Relaxed point defects in Ag2In2SiS6 (Cc)

Each is one defect in a periodic cell, named by the atoms that it adds and removes. Nearby atoms may have rearranged, and its site needn't be the most stable one. Unless it was free, the lattice is the bulk crystal's, which may come from another functional.

Fe in place of one In atom (Ag12FeIn11S36Si6, charge -1, atomic moments summing to 3.7 μB), relaxed in r2SCAN:
66
Lattice="4.0607 0 -11.5313 -12.2471 0 -0.0029 -6.1235 10.8132 -0.0015" pbc="T T T"
In -4.004 0.468 -11.483
In -10.09 4.005 -11.454
Ag -1.988 4.234 -11.467
In -3.992 7.638 -11.491
Ag -8.129 7.839 -11.504
Ag -8.237 0.65 -11.429
S -5.951 1.816 -10.795
S 0.24 5.454 -10.781
S -5.911 9.051 -10.787
S -3.81 5.541 -10.164
S -9.908 9.168 -10.176
S 2.347 2.004 -10.066
Ag -12.419 8.684 -9.806
Ag -0.132 1.6 -9.665
Ag -6.326 5.054 -9.74
Si -5.881 1.684 -8.667
Si -11.927 5.259 -8.665
Si -5.821 8.87 -8.673
S -3.832 1.754 -8.076
S -6.929 7.175 -8.058
S -3.801 8.902 -8.052
S -12.994 10.725 -8.062
Fe -9.176 2.923 -8.021
S -0.905 3.636 -8.039
S -9.94 5.155 -8.003
In -2.997 6.493 -8.002
In -9.175 10.172 -8.014
S -6.881 3.374 -7.901
S -12.821 7.031 -7.846
S -6.725 10.617 -7.837
S -9.982 1.926 -6.032
S -3.877 5.489 -5.901
S -9.999 9.109 -5.916
In 0.146 3.152 -5.794
Ag -10.154 6.58 -5.798
In -6.021 6.764 -5.757
Ag -4.067 2.958 -5.729
Ag -4.026 10.266 -5.72
In -12.154 10.372 -5.744
S -1.814 1.785 -5.032
S -7.936 5.372 -5.02
S -14.079 8.971 -5.021
S -5.857 1.654 -4.399
S -11.946 5.251 -4.424
S -5.814 8.866 -4.419
Ag -8.41 2.123 -4.074
Ag -2.2 5.675 -3.962
Ag -8.321 9.308 -4.005
Si -1.713 1.938 -2.921
Si -7.834 5.541 -2.913
Si -13.961 9.15 -2.912
S -8.913 0.041 -2.279
S -11.946 1.873 -2.288
S -2.803 3.624 -2.258
In -11.178 4.281 -2.27
S -5.811 5.489 -2.29
S -8.93 7.235 -2.278
In -5.057 7.899 -2.254
S -11.93 9.094 -2.322
In -5.058 0.701 -2.24
S -2.623 0.187 -2.094
S -8.736 3.789 -2.091
S -14.868 7.41 -2.065
S -12.021 5.323 -0.179
S -5.92 8.933 -0.163
S -5.891 1.702 -0.119

Fe in place of one In atom (Ag12FeIn11S36Si6, charge +1, atomic moments summing to 3.7 μB), loosely relaxed in r2SCAN:
66
Lattice="4.0607 0 -11.5313 -12.2471 0 -0.0029 -6.1235 10.8132 -0.0015" pbc="T T T"
Fe -4.011 0.417 -11.515
Ag -8.102 0.677 -11.481
In -10.114 4.075 -11.485
Ag -2.011 4.103 -11.474
In -3.981 7.657 -11.5
S -5.788 1.707 -10.838
S 0.152 5.424 -10.798
S -5.937 9.035 -10.807
S -9.944 9.293 -10.27
S 2.298 1.949 -10.189
S -3.793 5.547 -10.184
Ag -0.239 1.564 -9.769
Ag -6.302 5.155 -9.782
Ag -12.385 8.734 -9.742
Si -5.786 1.651 -8.708
Si -11.948 5.277 -8.684
Si -5.821 8.883 -8.694
S -9.913 5.327 -8.115
S -6.919 7.189 -8.051
S -3.796 8.943 -8.088
In -9.168 10.176 -8.058
S -13.015 10.777 -8.053
S -3.803 1.764 -8.003
In -9.172 2.904 -8.025
S -0.798 3.587 -8.028
In -3.044 6.528 -8.021
S -6.733 3.407 -7.944
S -12.847 7.032 -7.859
S -6.724 10.641 -7.878
S -9.984 9.099 -5.958
S -9.987 1.903 -5.897
S -3.871 5.518 -5.901
Ag -10.147 6.569 -5.759
Ag -4.071 3.004 -5.669
In 0.1 3.143 -5.718
In -6.032 6.756 -5.739
Ag -4.103 10.198 -5.741
In -12.128 10.356 -5.726
S -1.844 1.755 -5.011
S -7.949 5.335 -5.035
S -14.127 9.033 -5.016
S -5.847 1.639 -4.373
S -11.962 5.269 -4.426
S -5.856 8.855 -4.401
Ag -8.365 9.321 -3.961
Ag -8.346 2.046 -3.887
Ag -2.208 5.684 -3.931
Si -1.728 1.935 -2.9
Si -7.841 5.526 -2.923
Si -13.941 9.131 -2.907
S -11.893 9.009 -2.407
S -11.942 1.881 -2.308
S -2.81 3.648 -2.277
In -11.212 4.306 -2.254
S -5.824 5.455 -2.293
S -8.915 7.245 -2.299
In -5.11 0.635 -2.203
In -5.093 7.871 -2.241
S -8.813 0.042 -2.135
S -8.777 3.813 -2.056
S -14.887 7.412 -2.069
S -2.648 0.206 -2.044
S -12.047 5.357 -0.16
S -6.059 1.596 -0.114
S -5.906 8.934 -0.148
Ag -12.26 7.908 -0.004

Fe in place of one In atom (Ag12FeIn11S36Si6, charge +3, atomic moments summing to 3.7 μB), relaxed in r2SCAN:
66
Lattice="4.0607 0 -11.5313 -12.2471 0 -0.0029 -6.1235 10.8132 -0.0015" pbc="T T T"
In -3.981 0.523 -11.5
In -10.06 4.114 -11.47
Ag -2.02 4.272 -11.527
In -3.976 7.698 -11.491
Ag -8.119 7.851 -11.514
Ag -8.245 0.68 -11.439
S -5.981 1.845 -10.807
S 0.205 5.487 -10.787
S -5.942 9.071 -10.799
S -3.812 5.572 -10.185
S -9.901 9.201 -10.212
S 2.34 2.067 -10.036
Ag -0.15 1.547 -9.661
Ag -12.343 8.639 -9.688
Ag -6.256 5.042 -9.601
Si -5.884 1.621 -8.698
Si -11.968 5.235 -8.686
Si -5.82 8.867 -8.688
S -3.868 1.752 -8.067
S -0.861 3.55 -8.078
S -6.89 7.135 -8.066
S -3.794 8.94 -8.084
S -12.998 10.655 -8.093
Fe -9.221 2.989 -8.042
S -9.944 5.179 -8.037
In -3.055 6.518 -7.998
In -9.187 10.16 -8.016
S -6.936 3.298 -7.868
S -12.843 6.976 -7.802
S -6.737 10.598 -7.826
S -9.944 1.949 -6.094
S -3.846 5.493 -5.877
S -9.942 9.07 -5.906
In 0.108 3.081 -5.777
Ag -3.952 10.278 -5.77
Ag -4.096 2.985 -5.72
Ag -10.185 6.561 -5.74
In -5.993 6.756 -5.725
In -12.115 10.271 -5.738
S -7.956 5.383 -5.056
S -1.869 1.762 -5.026
S -14.109 8.934 -5.04
S -5.87 1.603 -4.459
S -11.952 5.201 -4.458
S -5.792 8.894 -4.445
Ag -8.402 2.02 -3.997
Ag -2.154 5.716 -3.885
Ag -8.266 9.315 -3.886
Si -1.715 1.953 -2.913
Si -7.834 5.545 -2.945
Si -13.965 9.143 -2.923
S -8.913 0.061 -2.309
In -5.104 0.688 -2.266
S -11.948 1.855 -2.294
S -2.774 3.683 -2.274
In -11.202 4.272 -2.259
S -5.812 5.504 -2.331
S -8.913 7.262 -2.297
S -11.936 9.073 -2.35
In -5.092 7.936 -2.248
S -2.656 0.236 -2.055
S -8.756 3.79 -2.133
S -14.894 7.43 -2.048
S -5.876 1.742 -0.144
S -11.962 5.328 -0.136
S -5.887 8.955 -0.116

Fe in place of one In atom (Ag12FeIn11S36Si6, charge -3, atomic moments summing to 3.6 μB), loosely relaxed in r2SCAN:
66
Lattice="4.0607 0 -11.5313 -12.2471 0 -0.0029 -6.1235 10.8132 -0.0015" pbc="T T T"
In -3.997 0.464 -11.48
Ag -1.99 4.26 -11.47
In -3.988 7.643 -11.465
Ag -8.165 7.838 -11.522
Ag -8.26 0.671 -11.424
In -10.085 3.983 -11.423
S -5.955 1.823 -10.793
S 0.244 5.459 -10.774
S -5.94 9.048 -10.789
S -3.83 5.504 -10.169
S -9.926 9.141 -10.178
S 2.326 1.979 -10.044
Ag -12.436 8.67 -9.823
Ag -0.161 1.607 -9.682
Ag -6.329 5.023 -9.723
Si -5.878 1.694 -8.665
Si -11.923 5.265 -8.654
Si -5.825 8.87 -8.677
S -3.821 1.746 -8.083
S -6.939 7.178 -8.066
S -3.801 8.885 -8.065
S -12.98 10.723 -8.074
Fe -9.164 2.935 -8.039
S -0.917 3.653 -8.033
S -9.943 5.165 -7.991
In -2.998 6.451 -8.007
In -9.167 10.145 -8.018
S -6.874 3.366 -7.87
S -12.821 7.04 -7.85
S -6.71 10.621 -7.834
S -9.951 1.898 -6.08
S -3.892 5.46 -5.894
S -10.021 9.09 -5.916
In 0.195 3.157 -5.795
Ag -10.179 6.566 -5.774
In -6.024 6.768 -5.76
Ag -4.066 2.928 -5.726
Ag -4.068 10.255 -5.717
In -12.168 10.388 -5.736
S -1.799 1.787 -5.028
S -7.937 5.369 -5.014
S -14.095 8.965 -5.025
S -5.877 1.69 -4.412
S -11.967 5.275 -4.422
S -5.846 8.884 -4.449
Ag -8.426 2.172 -4.121
Ag -2.224 5.678 -3.974
Ag -8.344 9.333 -4.036
Si -1.686 1.925 -2.918
Si -7.809 5.532 -2.906
Si -13.941 9.136 -2.916
S -8.894 0.032 -2.293
S -11.917 1.867 -2.293
In -11.172 4.311 -2.257
S -5.783 5.499 -2.295
S -8.912 7.221 -2.271
In -5.036 7.958 -2.255
S -11.907 9.09 -2.336
In -5.048 0.739 -2.238
S -2.779 3.61 -2.245
S -2.591 0.175 -2.093
S -8.711 3.776 -2.095
S -14.827 7.395 -2.061
S -5.898 1.733 -0.096
S -12.03 5.325 -0.138
S -5.934 8.969 -0.141

Fe in place of one In atom (Ag12FeIn11S36Si6, charge -2, atomic moments summing to 3 μB), relaxed in r2SCAN:
66
Lattice="4.0607 0 -11.5313 -12.2471 0 -0.0029 -6.1235 10.8132 -0.0015" pbc="T T T"
In -3.999 0.468 -11.49
Ag -1.971 4.249 -11.451
In -3.991 7.64 -11.482
Ag -8.148 7.826 -11.511
Ag -8.25 0.659 -11.424
In -10.079 3.971 -11.438
S -5.953 1.816 -10.794
S 0.263 5.453 -10.771
S -5.926 9.042 -10.789
S -3.819 5.526 -10.168
S -9.914 9.157 -10.181
S 2.338 1.98 -10.047
Ag -12.423 8.676 -9.821
Ag -0.144 1.613 -9.66
Ag -6.324 5.023 -9.727
Si -5.881 1.696 -8.665
Si -5.829 8.868 -8.675
Si -11.927 5.262 -8.65
S -3.825 1.745 -8.088
S -6.935 7.172 -8.061
S -3.807 8.894 -8.059
S -12.982 10.722 -8.072
Fe -9.161 2.934 -8.037
S -0.93 3.654 -8.035
S -9.955 5.16 -7.967
In -3.001 6.477 -8.003
In -9.172 10.159 -8.02
S -6.872 3.371 -7.873
S -12.828 7.041 -7.853
S -6.722 10.616 -7.834
S -9.954 1.894 -6.078
S -3.881 5.48 -5.892
S -10.011 9.107 -5.918
In 0.196 3.161 -5.803
Ag -10.169 6.585 -5.775
In -6.023 6.757 -5.763
Ag -4.065 2.943 -5.736
Ag -4.043 10.257 -5.713
In -12.165 10.385 -5.743
S -1.806 1.8 -5.034
S -7.936 5.368 -5.015
S -14.082 8.965 -5.023
S -5.87 1.677 -4.405
S -11.959 5.275 -4.414
S -5.828 8.863 -4.433
Ag -8.427 2.162 -4.123
Ag -2.208 5.676 -3.951
Ag -8.328 9.328 -4.03
Si -1.705 1.935 -2.927
Si -7.825 5.533 -2.908
Si -13.956 9.152 -2.916
S -8.909 0.046 -2.295
S -11.938 1.867 -2.289
S -2.799 3.616 -2.252
In -11.182 4.292 -2.263
S -5.801 5.49 -2.287
S -8.917 7.231 -2.279
In -5.052 7.917 -2.257
S -11.925 9.098 -2.322
In -5.053 0.722 -2.243
S -2.61 0.181 -2.1
S -8.728 3.779 -2.093
S -14.856 7.415 -2.059
S -12.022 5.318 -0.152
S -5.925 8.947 -0.161
S -5.887 1.717 -0.109

Fe in place of one In atom (Ag12FeIn11S36Si6, atomic moments summing to 4.5 μB), relaxed in r2SCAN:
66
Lattice="4.0607 0 -11.5313 -12.2471 0 -0.0029 -6.1235 10.8132 -0.0015" pbc="T T T"
Fe -4.021 0.412 -11.509
Ag -8.117 0.678 -11.485
In -10.123 4.065 -11.5
Ag -2.018 4.101 -11.49
In -3.991 7.644 -11.501
Ag -8.199 7.922 -11.516
S -5.796 1.706 -10.827
S 0.162 5.42 -10.798
S -5.924 9.036 -10.791
S -9.952 9.291 -10.256
S 2.303 1.951 -10.182
S -3.785 5.542 -10.178
Ag -0.229 1.518 -9.792
Ag -6.3 5.134 -9.819
Ag -12.416 8.732 -9.773
Si -5.787 1.648 -8.698
Si -11.946 5.278 -8.687
Si -5.815 8.872 -8.678
S -9.912 5.322 -8.106
S -6.917 7.178 -8.055
S -3.792 8.935 -8.064
In -9.157 10.163 -8.055
S -3.799 1.75 -8.002
In -9.155 2.905 -8.024
S -0.789 3.585 -8.036
In -3.032 6.524 -8.015
S -13.033 10.792 -8.041
S -6.718 3.415 -7.941
S -12.839 7.03 -7.853
S -6.716 10.624 -7.856
S -10.004 9.101 -5.961
S -10.002 1.906 -5.91
S -3.883 5.499 -5.912
Ag -10.152 6.573 -5.755
Ag -4.075 2.98 -5.665
In 0.091 3.167 -5.723
In -6.034 6.765 -5.745
Ag -4.11 10.206 -5.72
In -12.144 10.375 -5.724
S -1.828 1.762 -5.01
S -7.945 5.345 -5.03
S -14.122 9.042 -5
S -5.848 1.644 -4.357
S -11.958 5.277 -4.417
S -5.856 8.851 -4.391
Ag -2.217 5.722 -3.99
Ag -8.374 9.332 -4.002
Ag -8.358 2.079 -3.948
Si -1.725 1.938 -2.899
Si -7.846 5.525 -2.915
Si -13.942 9.142 -2.888
S -11.891 9.016 -2.39
S -11.937 1.884 -2.306
S -2.807 3.645 -2.281
In -11.198 4.306 -2.252
S -5.824 5.462 -2.291
S -8.918 7.237 -2.292
In -5.098 0.638 -2.192
In -5.074 7.872 -2.238
S -8.816 0.047 -2.13
S -2.638 0.201 -2.052
S -8.766 3.802 -2.056
S -14.876 7.409 -2.068
S -12.054 5.361 -0.166
S -5.921 8.936 -0.158
S -6.058 1.591 -0.106

Fe in place of one In atom (Ag12FeIn11S36Si6, charge +2, atomic moments summing to 4.5 μB), relaxed in r2SCAN:
66
Lattice="4.0607 0 -11.5313 -12.2471 0 -0.0029 -6.1235 10.8132 -0.0015" pbc="T T T"
In -3.977 0.504 -11.496
Ag -8.235 0.657 -11.451
In -10.065 4.079 -11.467
Ag -1.992 4.261 -11.519
In -3.977 7.661 -11.492
Ag -8.107 7.848 -11.507
S -5.968 1.837 -10.809
S 0.223 5.483 -10.782
S -5.919 9.067 -10.796
S -3.803 5.551 -10.17
S -9.903 9.192 -10.197
S 2.341 2.04 -10.035
Ag -0.165 1.57 -9.666
Ag -12.37 8.669 -9.719
Ag -6.281 5.084 -9.637
Si -5.891 1.638 -8.698
Si -11.964 5.243 -8.679
Si -5.82 8.878 -8.683
S -3.871 1.772 -8.073
Fe -9.216 3.002 -8.055
S -0.886 3.586 -8.065
S -6.901 7.157 -8.06
S -3.797 8.943 -8.064
S -13.002 10.682 -8.077
S -9.937 5.19 -8.026
In -3.042 6.524 -7.995
In -9.186 10.176 -8.016
S -6.935 3.329 -7.885
S -12.829 6.995 -7.816
S -6.735 10.613 -7.832
S -9.963 1.979 -6.104
S -3.858 5.498 -5.883
S -9.949 9.095 -5.907
In 0.104 3.138 -5.775
Ag -4.073 2.979 -5.715
Ag -10.154 6.58 -5.737
In -5.989 6.787 -5.727
In -12.116 10.301 -5.729
Ag -3.894 10.314 -5.747
S -7.932 5.39 -5.057
S -1.839 1.769 -5.029
S -14.091 8.927 -5.031
S -5.884 1.626 -4.442
S -11.958 5.24 -4.438
S -5.787 8.913 -4.435
Ag -8.459 1.957 -4.024
Ag -2.191 5.677 -3.898
Ag -8.281 9.271 -3.906
Si -1.716 1.933 -2.915
Si -7.834 5.528 -2.946
Si -13.966 9.124 -2.911
S -8.932 0.024 -2.288
In -5.097 0.687 -2.269
S -11.946 1.859 -2.297
S -2.795 3.641 -2.253
In -11.194 4.276 -2.265
S -5.812 5.493 -2.327
S -8.931 7.226 -2.285
In -5.089 7.923 -2.258
S -11.934 9.069 -2.343
S -8.752 3.762 -2.156
S -2.653 0.204 -2.079
S -14.892 7.405 -2.05
S -5.879 1.731 -0.147
S -11.976 5.323 -0.142
S -5.895 8.93 -0.127
